Relaxed structures from a DFT study of these cases:
- bis(ethylcyclopentadienyl)ruthenium adsorbed on a full inhibitor layer of (dimethylamino)trimethylsilane (bound by SiMe3(NMe2) + H* → SiC3H9* + C2H7N; 3.4 per nm²) on Si(100)-(2×1), with one OH and one H on each dimer, and every OH on the same side of the row
- the reaction O-[C3H9Si]* + Ru(EtCp)2 → O-Ru(EtCp)* + [C3H9Si]EtCp (Ru(EtCp)2 = bis(ethylcyclopentadienyl)ruthenium) at a full inhibitor layer of (dimethylamino)trimethylsilane (bound by SiMe3(NMe2) + H* → SiC3H9* + C2H7N; 3.4 per nm²) on Si(100)-(2×1), with one OH and one H on each dimer, and every OH on the same side of the row
- the reaction Si-H* + Ru(EtCp)2 → Si-Ru(EtCp)* + EtCpH (Ru(EtCp)2 = bis(ethylcyclopentadienyl)ruthenium) at a full inhibitor layer of (dimethylamino)trimethylsilane (bound by SiMe3(NMe2) + H* → SiC3H9* + C2H7N; 3.4 per nm²) on Si(100)-(2×1), with one OH and one H on each dimer, and every OH on the same side of the row
- bis(ethylcyclopentadienyl)ruthenium adsorbed on a full inhibitor layer of (dimethylamino)trimethylsilane (bound by SiMe3(NMe2) + H* → SiC3H9* + C2H7N; 3.4 per nm²), less one molecule per cell, on Si(100)-(2×1), with one OH and one H on each dimer, and every OH on the same side of the row
- the reaction Si-H* + Ru(EtCp)2 → Si-Ru(EtCp)* + EtCpH (Ru(EtCp)2 = bis(ethylcyclopentadienyl)ruthenium) at a full inhibitor layer of (dimethylamino)trimethylsilane (bound by SiMe3(NMe2) + H* → SiC3H9* + C2H7N; 3.4 per nm²), less one molecule per cell, on Si(100)-(2×1), with one OH and one H on each dimer, and every OH on the same side of the row
- the reaction O-H* + Ru(EtCp)2 → O-Ru(EtCp)* + EtCpH (Ru(EtCp)2 = bis(ethylcyclopentadienyl)ruthenium) at a full inhibitor layer of (dimethylamino)trimethylsilane (bound by SiMe3(NMe2) + H* → SiC3H9* + C2H7N; 3.4 per nm²), less one molecule per cell, on Si(100)-(2×1), with one OH and one H on each dimer, and every OH on the same side of the row
- the reaction O-[C3H9Si]* + Ru(EtCp)2 → O-Ru(EtCp)* + [C3H9Si]EtCp (Ru(EtCp)2 = bis(ethylcyclopentadienyl)ruthenium) at a full inhibitor layer of (dimethylamino)trimethylsilane (bound by SiMe3(NMe2) + H* → SiC3H9* + C2H7N; 3.4 per nm²), less one molecule per cell, on Si(100)-(2×1), with one OH and one H on each dimer, and every OH on the same side of the row

They can include metastable forms and reference structures, such as a clean host or a free molecule. Learned potentials proposed many of the starting structures, and made any amorphous part.

A slab (C23H66O4RuSi59), relaxed in r2SCAN+rVV10 with the first 32 atoms held:
153
Lattice="10.8715 0 0 0 10.8715 0 0 0 32.5" pbc="T T F"
H 0.806 0.806 6.005
H 6.239 0.804 6
H 1.912 1.912 6.005
H 7.35 1.914 6
H 3.524 3.524 6.005
H 8.957 3.522 6
H 4.63 4.63 6.005
H 10.068 4.632 6
H 0.804 6.239 6
H 6.242 6.242 6.005
H 7.348 7.348 6.005
H 1.914 7.35 6
H 3.522 8.957 6
H 8.959 8.959 6.005
H 4.632 10.068 6
H 10.066 10.066 6.005
Si 0 0 6.928
Si 5.436 0 6.928
Si 2.718 2.718 6.928
Si 8.154 2.718 6.928
Si 0 5.436 6.928
Si 5.436 5.436 6.928
Si 2.718 8.154 6.928
Si 8.154 8.154 6.928
Si 4.077 1.359 8.287
Si 9.513 1.359 8.287
Si 1.359 4.077 8.287
Si 6.795 4.077 8.287
Si 4.077 6.795 8.287
Si 9.513 6.795 8.287
Si 1.359 9.513 8.287
Si 6.795 9.513 8.287
Si 8.128 0.026 9.643
Si 5.459 2.693 9.647
Si 10.85 2.737 9.638
Si 8.179 5.411 9.648
Si 2.696 5.457 9.638
Si 0.014 8.138 9.647
Si 5.417 8.176 9.637
Si 2.741 10.851 9.649
Si 1.352 1.362 10.924
Si 4.072 4.075 10.919
Si 6.797 6.803 10.917
Si 9.502 9.521 10.929
Si 6.797 1.355 11.089
Si 9.512 4.056 11.08
Si 1.357 6.791 11.068
Si 4.097 9.517 11.076
Si 2.714 2.717 12.244
Si 5.448 5.429 12.224
Si 10.86 0.011 12.25
Si 8.14 8.165 12.253
Si 2.737 8.145 12.445
Si 8.165 2.694 12.498
Si 0.011 5.411 12.458
Si 5.458 10.86 12.5
Si 4.011 1.425 13.717
Si 1.428 4.003 13.742
Si 6.727 4.14 13.713
Si 4.157 6.722 13.7
Si 9.445 6.836 13.677
Si 1.317 9.577 13.676
Si 9.582 1.271 13.79
Si 6.878 9.442 13.796
Si 2.204 0.502 14.909
Si 4.944 3.208 14.933
Si 3.254 4.925 14.929
Si 7.648 5.948 14.906
Si 10.431 8.593 14.86
Si 0.526 2.204 14.987
Si 5.935 7.618 14.973
Si 8.727 10.298 15.025
H 8.267 3.27 16.02
H 4.828 10.762 16.071
H 0.004 8.152 16.214
H 2.502 0.159 16.326
H 5.327 2.832 16.323
H 7.992 5.652 16.323
O 2.939 5.325 16.511
H 10.58 5.571 16.451
H 2.537 8.395 16.494
O 0.259 2.518 16.577
O 5.567 7.853 16.559
O 8.436 10.59 16.62
H 2.571 6.203 16.653
C 8.396 3.042 17.082
C 5.125 10.597 17.111
H 8.145 1.988 17.21
H 6.194 10.804 17.167
C 10.63 5.178 17.471
C 2.928 8.452 17.515
Si 10.152 3.386 17.596
H 7.663 3.64 17.628
Si 4.75 8.845 17.599
H 4.598 0.463 17.721
H 9.339 7.698 17.667
H 0.403 9.644 17.738
H 0.785 5.29 17.83
H 2.655 3.231 17.941
H 7.613 7.933 17.906
H 0.165 0.494 18.01
H 2.723 7.517 18.047
H 2.363 9.234 18.026
H 9.975 5.786 18.098
Si 8.903 10.065 18.127
H 4.862 4.708 18.26
C 8.599 8.233 18.263
C 10.727 10.372 18.337
C 3.424 3.056 18.678
C 4.606 3.842 18.851
H 6.977 5.479 19.149
H 8.086 1.208 19.326
H 8.702 7.895 19.298
C 5.247 8.438 19.347
H 6.845 10.838 19.324
C 7.919 0.134 19.402
C 10.491 2.878 19.355
H 0.161 10.24 19.379
H 5.077 7.373 19.528
H 10.179 1.864 19.601
C 3.45 2.005 19.645
H 0.687 2.974 19.578
H 6.284 8.657 19.594
H 2.696 1.24 19.769
H 7.486 3.137 19.908
C 5.373 3.282 19.925
H 9.96 3.561 20.026
H 4.612 8.999 20.04
C 7.006 5.206 20.208
H 0.957 5.461 20.345
C 4.65 2.143 20.41
C 6.715 3.727 20.417
H 8.233 10.694 20.403
H 7.997 5.466 20.586
Ru 3.426 3.92 20.685
H 6.268 5.82 20.727
H 3.232 6.847 20.756
C 1.719 5.228 21.072
H 4.974 1.499 21.215
C 2.926 5.958 21.286
H 6.8 3.475 21.479
C 1.695 4.138 21.996
H 0.911 3.402 22.077
C 3.647 5.315 22.339
H 4.599 5.627 22.743
C 2.89 4.183 22.785
H 2.965 1.413 22.854
H 1.581 1.894 23.834
C 2.671 1.873 23.799
C 3.257 3.274 23.917
H 4.348 3.219 23.979
H 3.014 1.237 24.617
H 2.921 3.729 24.857

A slab (C23H66O4RuSi59), relaxed in r2SCAN+rVV10 with the first 32 atoms held:
153
Lattice="10.8715 0 0 0 10.8715 0 0 0 32.5" pbc="T T F"
H 0.806 0.806 6.005
H 6.239 0.804 6
H 1.912 1.912 6.005
H 7.35 1.914 6
H 3.524 3.524 6.005
H 8.957 3.522 6
H 4.63 4.63 6.005
H 10.068 4.632 6
H 0.804 6.239 6
H 6.242 6.242 6.005
H 7.348 7.348 6.005
H 1.914 7.35 6
H 3.522 8.957 6
H 8.959 8.959 6.005
H 4.632 10.068 6
H 10.066 10.066 6.005
Si 0 0 6.928
Si 5.436 0 6.928
Si 2.718 2.718 6.928
Si 8.154 2.718 6.928
Si 0 5.436 6.928
Si 5.436 5.436 6.928
Si 2.718 8.154 6.928
Si 8.154 8.154 6.928
Si 4.077 1.359 8.287
Si 9.513 1.359 8.287
Si 1.359 4.077 8.287
Si 6.795 4.077 8.287
Si 4.077 6.795 8.287
Si 9.513 6.795 8.287
Si 1.359 9.513 8.287
Si 6.795 9.513 8.287
Si 8.129 0.025 9.643
Si 5.462 2.694 9.646
Si 10.85 2.737 9.636
Si 8.172 5.413 9.65
Si 2.695 5.46 9.637
Si 0.015 8.142 9.648
Si 5.416 8.176 9.638
Si 2.742 10.844 9.648
Si 1.35 1.352 10.917
Si 4.077 4.081 10.913
Si 6.789 6.803 10.926
Si 9.505 9.526 10.935
Si 6.799 1.354 11.089
Si 9.51 4.058 11.073
Si 1.362 6.801 11.068
Si 4.095 9.51 11.082
Si 2.728 2.7 12.216
Si 5.428 5.44 12.24
Si 10.859 0.02 12.264
Si 8.146 8.162 12.253
Si 0.007 5.421 12.442
Si 8.169 2.694 12.495
Si 2.735 8.147 12.467
Si 5.458 10.856 12.496
Si 4.017 1.425 13.711
Si 1.435 3.995 13.678
Si 6.73 4.141 13.697
Si 4.144 6.725 13.749
Si 9.453 6.839 13.684
Si 1.313 9.587 13.693
Si 9.582 1.284 13.812
Si 6.881 9.439 13.787
Si 2.203 0.522 14.911
Si 4.952 3.215 14.914
Si 3.222 4.898 14.917
Si 7.651 5.938 14.895
Si 10.428 8.598 14.878
Si 0.542 2.24 14.977
Si 5.957 7.613 14.976
Si 8.723 10.295 15.026
H 4.891 10.744 15.936
H 8.267 3.299 16.009
H 10.849 8.175 16.244
H 2.632 8.572 16.21
H 2.503 0.204 16.334
H 5.347 2.857 16.306
H 7.959 5.635 16.318
H 10.481 5.646 16.403
O 2.751 5.264 16.473
O 0.351 2.659 16.567
O 5.647 7.854 16.572
O 8.422 10.578 16.619
H 2.145 4.612 16.841
C 8.436 3.006 17.049
C 5.146 10.598 16.989
H 8.262 1.932 17.107
H 6.212 10.798 17.088
C 2.943 8.433 17.249
C 10.483 5.28 17.432
H 2.757 7.388 17.505
Si 4.728 8.863 17.513
H 4.601 0.48 17.557
Si 10.16 3.454 17.569
H 3.628 2.353 17.672
H 7.679 3.511 17.656
H 0.401 9.696 17.79
H 0.138 0.559 17.927
H 0.559 5.579 17.889
H 9.377 7.762 17.864
H 2.306 9.065 17.871
H 9.69 5.804 17.969
H 7.634 7.983 17.977
H 4.565 5.362 18.114
Si 8.89 10.135 18.15
C 10.714 10.461 18.331
C 8.592 8.313 18.382
H 2.621 3.423 18.616
C 3.44 2.7 18.697
C 5.073 4.731 18.83
H 2.118 1.045 19.132
C 4.651 3.415 19.212
H 6.832 0.097 19.276
H 8.078 1.334 19.295
C 10.504 3.008 19.347
C 5.136 8.562 19.304
C 7.906 0.261 19.38
H 8.636 8.037 19.44
H 0.153 10.418 19.38
C 6.27 5.047 19.542
H 6.831 5.966 19.46
H 3.786 0.771 19.63
C 2.999 1.526 19.558
H 10.329 1.963 19.599
H 0.664 3.251 19.615
H 4.956 7.518 19.577
H 6.166 8.803 19.568
H 1.662 5.938 19.769
H 2.64 7.381 19.927
H 4.481 9.18 19.928
H 9.851 3.618 19.979
C 5.608 2.921 20.158
C 6.601 3.927 20.365
H 0.247 7.87 20.42
H 8.19 10.83 20.393
C 2.047 6.662 20.495
H 2.763 1.854 20.573
H 5.582 1.958 20.644
H 7.448 3.852 21.03
Ru 4.649 4.699 20.969
C 0.875 7.38 21.167
C 2.929 5.944 21.465
H 1.907 3.965 21.663
H 0.254 6.677 21.727
H 1.232 8.139 21.866
C 2.715 4.618 21.961
H 4.509 7.444 21.988
C 4.088 6.461 22.133
C 3.737 4.315 22.912
C 4.587 5.458 23.018
H 3.845 3.391 23.458
H 5.45 5.548 23.659

A slab (C9H48O4Si59), relaxed in r2SCAN+rVV10 with the first 32 atoms held:
120
Lattice="10.8715 0 0 0 10.8715 0 0 0 27.5" pbc="T T F"
H 0.806 0.806 6.005
H 6.239 0.804 6
H 1.912 1.912 6.005
H 7.35 1.914 6
H 3.524 3.524 6.005
H 8.957 3.522 6
H 4.63 4.63 6.005
H 10.068 4.632 6
H 0.804 6.239 6
H 6.242 6.242 6.005
H 7.348 7.348 6.005
H 1.914 7.35 6
H 3.522 8.957 6
H 8.959 8.959 6.005
H 4.632 10.068 6
H 10.066 10.066 6.005
Si 0 0 6.928
Si 5.436 0 6.928
Si 2.718 2.718 6.928
Si 8.154 2.718 6.928
Si 0 5.436 6.928
Si 5.436 5.436 6.928
Si 2.718 8.154 6.928
Si 8.154 8.154 6.928
Si 4.077 1.359 8.287
Si 9.513 1.359 8.287
Si 1.359 4.077 8.287
Si 6.795 4.077 8.287
Si 4.077 6.795 8.287
Si 9.513 6.795 8.287
Si 1.359 9.513 8.287
Si 6.795 9.513 8.287
Si 8.129 0.026 9.642
Si 5.463 2.696 9.646
Si 10.85 2.737 9.637
Si 2.697 5.459 9.639
Si 0.016 8.142 9.647
Si 5.416 8.173 9.639
Si 2.742 10.842 9.648
Si 8.17 5.414 9.652
Si 1.35 1.353 10.916
Si 4.082 4.083 10.916
Si 6.785 6.8 10.932
Si 9.505 9.528 10.932
Si 6.801 1.357 11.088
Si 9.51 4.058 11.074
Si 1.363 6.8 11.067
Si 4.094 9.506 11.082
Si 2.734 2.699 12.212
Si 8.146 8.164 12.248
Si 10.857 0.02 12.262
Si 5.427 5.439 12.257
Si 0.008 5.422 12.439
Si 8.169 2.697 12.499
Si 2.736 8.141 12.47
Si 5.46 10.855 12.488
Si 4.02 1.417 13.706
Si 1.443 3.999 13.671
Si 6.734 4.139 13.716
Si 9.452 6.842 13.679
Si 1.309 9.583 13.687
Si 9.582 1.285 13.813
Si 4.14 6.724 13.769
Si 6.883 9.445 13.78
Si 2.205 0.515 14.901
Si 4.949 3.202 14.917
Si 3.226 4.881 14.93
Si 7.652 5.952 14.902
Si 10.422 8.602 14.873
Si 0.551 2.242 14.96
Si 5.955 7.633 14.98
Si 8.714 10.303 15.031
H 8.304 3.344 16.095
H 10.859 8.155 16.225
H 4.836 10.836 16.218
H 2.506 0.193 16.321
H 5.291 2.843 16.326
H 7.985 5.658 16.321
H 2.62 8.561 16.252
O 0.383 2.685 16.544
O 2.78 5.183 16.506
H 10.544 5.675 16.499
O 5.657 7.911 16.567
O 8.391 10.593 16.621
H 2.142 4.544 16.844
C 8.491 3.037 17.128
H 8.293 1.968 17.18
C 2.929 8.358 17.281
C 5.065 10.594 17.259
H 6.118 10.829 17.41
C 10.552 5.283 17.519
H 2.763 7.296 17.467
Si 10.237 3.453 17.607
Si 4.703 8.797 17.59
H 0.425 9.757 17.604
H 7.758 3.557 17.75
H 9.38 7.753 17.769
H 4.466 0.392 17.881
H 0.163 0.598 17.886
H 2.276 8.935 17.937
H 0.627 5.574 17.981
H 7.654 7.996 18.008
H 9.759 5.791 18.07
Si 8.933 10.132 18.126
C 10.761 10.472 18.229
C 8.643 8.309 18.347
H 8.046 1.292 19.3
C 10.667 2.928 19.344
C 5.119 8.308 19.34
H 0.258 10.354 19.252
C 7.999 0.211 19.433
H 8.755 8.018 19.395
H 0.875 3.001 19.503
H 5.002 7.228 19.464
H 6.947 10.799 19.476
H 10.359 1.916 19.597
H 6.131 8.574 19.642
H 4.424 8.796 20.03
H 10.187 3.61 20.051
H 8.439 10.852 20.408

A slab (C9H48O4Si59), relaxed in r2SCAN+rVV10 with the first 32 atoms held:
120
Lattice="10.8715 0 0 0 10.8715 0 0 0 27.5" pbc="T T F"
H 0.806 0.806 6.005
H 6.239 0.804 6
H 1.912 1.912 6.005
H 7.35 1.914 6
H 3.524 3.524 6.005
H 8.957 3.522 6
H 4.63 4.63 6.005
H 10.068 4.632 6
H 0.804 6.239 6
H 6.242 6.242 6.005
H 7.348 7.348 6.005
H 1.914 7.35 6
H 3.522 8.957 6
H 8.959 8.959 6.005
H 4.632 10.068 6
H 10.066 10.066 6.005
Si 0 0 6.928
Si 5.436 0 6.928
Si 2.718 2.718 6.928
Si 8.154 2.718 6.928
Si 0 5.436 6.928
Si 5.436 5.436 6.928
Si 2.718 8.154 6.928
Si 8.154 8.154 6.928
Si 4.077 1.359 8.287
Si 9.513 1.359 8.287
Si 1.359 4.077 8.287
Si 6.795 4.077 8.287
Si 4.077 6.795 8.287
Si 9.513 6.795 8.287
Si 1.359 9.513 8.287
Si 6.795 9.513 8.287
Si 8.129 0.026 9.642
Si 5.463 2.696 9.646
Si 10.85 2.737 9.636
Si 2.697 5.459 9.639
Si 0.016 8.142 9.647
Si 5.416 8.173 9.639
Si 2.742 10.842 9.648
Si 8.17 5.414 9.652
Si 1.35 1.353 10.916
Si 4.082 4.083 10.916
Si 6.785 6.8 10.932
Si 9.505 9.528 10.932
Si 6.801 1.357 11.088
Si 9.51 4.058 11.074
Si 1.363 6.8 11.067
Si 4.094 9.506 11.082
Si 2.734 2.698 12.212
Si 8.146 8.165 12.247
Si 10.858 0.02 12.262
Si 5.427 5.439 12.258
Si 0.008 5.422 12.439
Si 8.169 2.697 12.498
Si 2.736 8.141 12.471
Si 5.46 10.855 12.489
Si 4.02 1.417 13.706
Si 1.443 3.999 13.67
Si 6.735 4.139 13.715
Si 9.452 6.842 13.677
Si 1.309 9.584 13.688
Si 9.582 1.285 13.812
Si 4.14 6.724 13.77
Si 6.883 9.445 13.781
Si 2.204 0.517 14.903
Si 4.95 3.201 14.916
Si 3.227 4.88 14.93
Si 7.653 5.951 14.9
Si 10.421 8.601 14.873
Si 0.55 2.244 14.96
Si 5.956 7.632 14.981
Si 8.714 10.304 15.032
H 8.299 3.344 16.105
H 10.858 8.153 16.224
H 4.833 10.829 16.218
H 2.501 0.2 16.325
H 5.292 2.843 16.326
H 7.989 5.656 16.318
H 2.619 8.559 16.25
O 0.381 2.687 16.543
O 2.78 5.174 16.507
H 10.541 5.676 16.5
O 5.658 7.909 16.568
O 8.395 10.598 16.622
H 2.147 4.529 16.843
C 8.49 3.039 17.137
H 8.293 1.969 17.191
C 2.929 8.35 17.277
C 5.06 10.589 17.26
H 6.112 10.826 17.412
C 10.554 5.285 17.52
H 2.764 7.286 17.457
Si 10.238 3.455 17.609
Si 4.701 8.792 17.59
H 0.423 9.738 17.609
H 9.347 7.75 17.739
H 7.759 3.559 17.761
H 4.459 0.388 17.88
H 0.176 0.581 17.891
H 2.274 8.921 17.938
H 0.631 5.575 17.977
H 7.631 8.009 18.024
H 9.763 5.794 18.075
Si 8.933 10.13 18.126
C 10.764 10.457 18.233
C 8.631 8.309 18.34
H 8.076 1.293 19.316
C 10.676 2.927 19.343
C 5.113 8.301 19.34
H 0.258 10.335 19.257
C 8.006 0.212 19.436
H 8.767 8.008 19.383
H 0.883 3.009 19.5
H 5.031 7.217 19.454
H 6.948 10.819 19.467
H 10.378 1.911 19.593
H 6.112 8.598 19.657
H 4.394 8.759 20.026
H 10.192 3.602 20.055
H 8.433 10.832 20.412

A slab (C9H48O4Si59), relaxed in r2SCAN+rVV10 with the first 32 atoms held:
120
Lattice="10.8715 0 0 0 10.8715 0 0 0 27.5" pbc="T T F"
H 0.806 0.806 6.005
H 6.239 0.804 6
H 1.912 1.912 6.005
H 7.35 1.914 6
H 3.524 3.524 6.005
H 8.957 3.522 6
H 4.63 4.63 6.005
H 10.068 4.632 6
H 0.804 6.239 6
H 6.242 6.242 6.005
H 7.348 7.348 6.005
H 1.914 7.35 6
H 3.522 8.957 6
H 8.959 8.959 6.005
H 4.632 10.068 6
H 10.066 10.066 6.005
Si 0 0 6.928
Si 5.436 0 6.928
Si 2.718 2.718 6.928
Si 8.154 2.718 6.928
Si 0 5.436 6.928
Si 5.436 5.436 6.928
Si 2.718 8.154 6.928
Si 8.154 8.154 6.928
Si 4.077 1.359 8.287
Si 9.513 1.359 8.287
Si 1.359 4.077 8.287
Si 6.795 4.077 8.287
Si 4.077 6.795 8.287
Si 9.513 6.795 8.287
Si 1.359 9.513 8.287
Si 6.795 9.513 8.287
Si 8.127 0.026 9.641
Si 5.459 2.694 9.646
Si 10.85 2.738 9.638
Si 8.177 5.412 9.649
Si 2.697 5.457 9.638
Si 0.015 8.138 9.645
Si 5.417 8.175 9.638
Si 2.741 10.85 9.649
Si 1.353 1.362 10.924
Si 4.075 4.077 10.92
Si 6.794 6.801 10.922
Si 9.501 9.522 10.925
Si 6.796 1.356 11.087
Si 9.512 4.059 11.079
Si 1.359 6.793 11.066
Si 4.096 9.515 11.078
Si 10.858 0.012 12.246
Si 2.72 2.715 12.241
Si 5.444 5.43 12.235
Si 8.141 8.167 12.251
Si 2.738 8.142 12.449
Si 8.163 2.696 12.495
Si 0.012 5.415 12.455
Si 5.458 10.861 12.497
Si 4.014 1.423 13.72
Si 1.433 4.006 13.733
Si 6.73 4.138 13.72
Si 4.152 6.721 13.717
Si 9.447 6.841 13.676
Si 1.312 9.578 13.671
Si 9.58 1.273 13.785
Si 6.879 9.445 13.792
Si 2.199 0.501 14.901
Si 4.947 3.205 14.938
Si 3.255 4.909 14.94
Si 7.651 5.951 14.904
Si 10.425 8.602 14.862
Si 0.526 2.21 14.972
Si 5.938 7.623 14.972
Si 8.719 10.309 15.028
H 8.213 3.344 16.196
H 0.007 8.157 16.211
H 4.799 10.781 16.156
H 2.493 0.152 16.317
H 5.307 2.848 16.342
H 7.998 5.655 16.32
H 10.647 5.565 16.4
O 2.95 5.258 16.535
H 2.567 8.353 16.464
O 0.26 2.537 16.557
O 5.587 7.874 16.556
O 8.417 10.618 16.619
H 2.408 6.039 16.683
C 8.434 3.072 17.232
C 5.093 10.585 17.191
H 8.204 2.012 17.332
H 6.156 10.812 17.261
C 10.65 5.222 17.438
C 2.927 8.408 17.496
Si 10.221 3.421 17.616
H 9.327 7.74 17.635
Si 4.742 8.811 17.621
H 0.41 9.692 17.683
H 4.544 0.42 17.819
H 7.748 3.64 17.865
H 0.768 5.396 17.865
H 7.61 7.973 17.922
H 0.162 0.536 17.974
H 9.933 5.83 17.991
H 2.722 7.465 18.009
H 2.344 9.18 18
Si 8.911 10.099 18.121
C 8.604 8.268 18.257
C 10.737 10.409 18.297
H 8.737 7.919 19.285
H 0.188 10.273 19.333
H 6.887 0.023 19.359
C 7.966 0.156 19.435
H 8.169 1.227 19.421
C 10.687 2.94 19.356
C 5.25 8.368 19.358
H 0.901 2.988 19.475
H 5.155 7.289 19.508
H 10.361 1.943 19.648
H 6.267 8.655 19.616
H 10.248 3.654 20.058
H 4.576 8.858 20.067
H 8.275 10.649 20.414

A slab (C23H66O4RuSi59), relaxed in r2SCAN+rVV10 with the first 32 atoms held:
153
Lattice="10.8715 0 0 0 10.8715 0 0 0 32.5" pbc="T T F"
H 0.806 0.806 6.005
H 6.239 0.804 6
H 1.912 1.912 6.005
H 7.35 1.914 6
H 3.524 3.524 6.005
H 8.957 3.522 6
H 4.63 4.63 6.005
H 10.068 4.632 6
H 0.804 6.239 6
H 6.242 6.242 6.005
H 7.348 7.348 6.005
H 1.914 7.35 6
H 3.522 8.957 6
H 8.959 8.959 6.005
H 4.632 10.068 6
H 10.066 10.066 6.005
Si 0 0 6.928
Si 5.436 0 6.928
Si 2.718 2.718 6.928
Si 8.154 2.718 6.928
Si 0 5.436 6.928
Si 5.436 5.436 6.928
Si 2.718 8.154 6.928
Si 8.154 8.154 6.928
Si 4.077 1.359 8.287
Si 9.513 1.359 8.287
Si 1.359 4.077 8.287
Si 6.795 4.077 8.287
Si 4.077 6.795 8.287
Si 9.513 6.795 8.287
Si 1.359 9.513 8.287
Si 6.795 9.513 8.287
Si 8.128 0.024 9.63
Si 5.452 2.699 9.644
Si 10.854 2.738 9.634
Si 2.692 5.46 9.634
Si 0.026 8.127 9.645
Si 5.414 8.177 9.635
Si 8.174 5.416 9.662
Si 2.743 10.849 9.661
Si 1.357 1.377 10.932
Si 4.062 4.082 10.916
Si 6.775 6.807 10.935
Si 9.507 9.518 10.903
Si 6.794 1.35 11.065
Si 9.539 4.067 11.082
Si 1.369 6.786 11.081
Si 4.091 9.491 11.091
Si 10.861 0.001 12.224
Si 5.391 5.451 12.244
Si 8.152 8.175 12.235
Si 2.704 2.749 12.263
Si 8.174 2.689 12.448
Si 0.05 5.404 12.492
Si 2.75 8.107 12.492
Si 5.46 10.853 12.477
Si 6.738 4.14 13.628
Si 9.577 1.267 13.743
Si 4.018 1.427 13.678
Si 9.465 6.852 13.658
Si 1.304 9.566 13.661
Si 1.481 4.028 13.838
Si 4.109 6.659 13.83
Si 6.889 9.45 13.774
Si 7.656 5.932 14.826
Si 2.197 0.503 14.857
Si 0.511 2.185 14.948
Si 5.004 3.192 14.864
Si 5.976 7.595 14.913
Si 10.422 8.607 14.876
Si 8.737 10.313 15
Si 3.273 4.866 15.238
H 10.374 5.325 15.781
H 8.112 3.12 15.89
H 2.887 8.729 15.888
H 4.891 10.817 15.899
H 5.583 2.669 16.124
H 2.488 0.175 16.28
H 7.932 5.65 16.258
H 10.83 8.21 16.257
O 5.751 7.821 16.534
O 0.185 2.428 16.558
O 8.494 10.654 16.6
H 3.472 2.149 16.822
O 2.968 5.142 16.807
C 10.544 5.18 16.851
C 3.038 8.447 16.934
C 5.234 10.58 16.908
H 6.311 10.739 16.934
C 8.298 3.053 16.965
H 0.74 5.332 17.029
H 2.826 7.38 17.013
H 8.031 2.043 17.272
Si 10.061 3.472 17.371
H 7.624 3.765 17.447
H 9.967 5.948 17.368
Si 4.791 8.851 17.394
H 2.308 9.011 17.518
H 4.77 0.424 17.586
H 7.69 8.025 17.706
H 0.166 0.474 17.847
C 3.582 2.342 17.874
H 5.662 3.151 18.059
H 9.392 7.765 18.093
H 0.431 9.618 18.068
Si 8.892 10.17 18.13
C 8.51 8.357 18.346
C 10.713 10.469 18.412
C 4.722 2.899 18.522
H 0.798 6.801 18.529
H 1.552 1.864 18.631
Ru 3.132 4.267 18.709
C 2.55 2.212 18.84
H 3.584 6.83 18.909
H 6.858 0.407 19.096
C 10.308 3.299 19.215
C 5.186 8.628 19.214
C 7.917 0.335 19.348
H 8.308 1.351 19.417
C 2.772 6.333 19.411
C 1.386 6.935 19.44
H 8.237 8.128 19.378
H 10.341 2.26 19.549
H 0.353 3.797 19.542
H 5.455 7.599 19.461
H 6.029 9.26 19.493
H 0.068 10.635 19.47
H 1.476 8.024 19.571
H 9.47 3.782 19.728
H 4.335 8.913 19.84
C 4.399 3.053 19.91
C 3.056 2.605 20.123
H 9.547 6.367 20.234
H 7.997 10.757 20.343
C 2.934 5.554 20.563
H 5.067 3.432 20.67
C 0.754 6.316 20.657
H 10.257 8.725 20.75
H 2.019 0.266 21.087
H 3.877 5.383 21.065
C 10.22 6.574 21.074
C 1.656 5.54 21.284
C 2.375 2.382 21.43
H 1.323 2.667 21.357
C 10.003 8.017 21.541
C 2.484 0.909 21.838
H 8.962 8.188 21.82
H 3.529 0.605 21.931
H 9.949 5.882 21.877
H 2.829 3.015 22.196
H 1.469 4.988 22.196
H 10.632 8.239 22.405
H 1.988 0.73 22.793
